Relaxed point defects in Ca3Bi2Cl12 (P312)

Each is one defect in a periodic cell, named by the atoms that it adds and removes. Nearby atoms may have rearranged, and its site needn't be the most stable one. Unless it was free, the lattice is the bulk crystal's, which may come from another functional.

Na in place of one Ca atom (Bi6Ca8Cl36Na, charge -1), relaxed in r2SCAN+rVV10:
51
Lattice="10.1602 5.866 0 0 11.732 0 0 0 12.2154" pbc="T T T"
Ca 3.297 2.006 0.013
Ca -0.001 7.722 0
Ca 3.393 9.784 0.02
Cl 5.721 5.895 1.501
Cl 9.055 7.821 1.54
Cl 5.628 9.718 1.547
Cl 5.593 13.747 1.506
Cl 9.003 15.562 1.51
Cl 2.227 3.913 1.573
Cl 2.216 7.893 1.561
Cl 2.343 11.734 1.575
Cl 9.054 11.707 1.563
Bi 3.388 5.832 3.234
Bi 10.124 5.88 3.237
Bi 6.819 11.755 3.234
Cl 1.135 1.9 4.597
Cl 4.482 3.896 4.585
Cl 1.179 5.9 4.607
Cl 7.904 5.909 4.589
Cl 4.54 7.777 4.596
Cl 1.077 9.785 4.608
Cl 7.863 9.793 4.589
Cl 4.566 11.774 4.605
Cl 7.944 13.666 4.591
Ca 0.003 3.907 6.104
Ca 6.772 3.912 6.137
Ca 3.392 9.778 6.073
Cl 2.301 3.927 7.623
Cl 5.601 5.907 7.608
Cl 2.219 7.802 7.619
Cl 9.023 7.769 7.61
Cl 5.68 9.76 7.63
Cl 2.259 11.774 7.622
Cl 8.983 11.763 7.606
Cl 5.622 13.643 7.611
Cl 9.083 15.649 7.609
Bi 3.347 5.891 8.976
Bi 0.037 11.749 8.976
Bi 6.772 11.699 8.979
Cl 1.107 5.844 10.648
Cl 7.818 5.867 10.64
Cl 7.932 9.781 10.647
Cl 1.113 1.967 10.661
Cl 4.533 3.853 10.671
Cl 4.568 7.882 10.706
Cl 1.152 9.702 10.716
Cl 4.437 11.762 10.711
Cl 7.944 13.757 10.651
Na 0 3.914 12.213
Ca 6.769 3.916 12.194
Ca 6.863 7.871 12.202

Na in place of one Ca atom (Bi6Ca8Cl36Na, charge +1), loosely relaxed in r2SCAN+rVV10:
51
Lattice="10.1602 5.866 0 0 11.732 0 0 0 12.2154" pbc="T T T"
Na 0.002 3.148 0
Ca 6.647 3.929 0.118
Ca 6.807 7.812 0.116
Cl 9.816 11.709 0.943
Cl 1.991 11.673 1.171
Cl 2.265 3.843 1.408
Cl 2.23 7.951 1.366
Cl 5.507 13.66 1.549
Cl 5.596 5.898 1.599
Cl 5.542 9.707 1.63
Cl 8.814 7.976 1.909
Cl 8.725 15.544 1.886
Bi 3.276 5.827 3.184
Bi 6.688 11.697 3.344
Bi 10.098 5.94 3.351
Cl 0.86 5.83 4.266
Cl 4.46 3.972 4.536
Cl 1.167 1.966 4.598
Cl 4.432 7.733 4.559
Cl 1.108 9.803 4.578
Cl 4.518 11.844 4.563
Cl 7.928 5.966 4.733
Cl 7.903 13.54 4.676
Cl 7.698 9.841 4.807
Ca 0.003 3.967 6.112
Ca 3.385 9.74 6.102
Ca 6.782 15.605 6.103
Cl 2.466 3.961 7.419
Cl 2.26 7.667 7.508
Cl 2.235 11.829 7.478
Cl 8.99 7.828 7.614
Cl 5.744 13.593 7.643
Cl 9.056 15.667 7.634
Cl 5.643 5.965 7.652
Cl 5.697 9.831 7.685
Cl 9.303 11.698 7.954
Bi 0.066 0.072 8.861
Bi 3.467 5.834 8.871
Bi 6.885 11.687 9.031
Cl 1.346 2.107 10.305
Cl 1.437 9.661 10.326
Cl 4.617 3.839 10.585
Cl 4.563 11.767 10.609
Cl 4.655 7.794 10.664
Cl 7.898 9.71 10.811
Cl 7.927 13.81 10.846
Cl 8.164 5.81 11.037
Cl 0.347 5.845 11.281
Ca 3.353 1.943 12.101
Ca 3.517 9.796 12.092
Ca 10.157 14.444 12.213
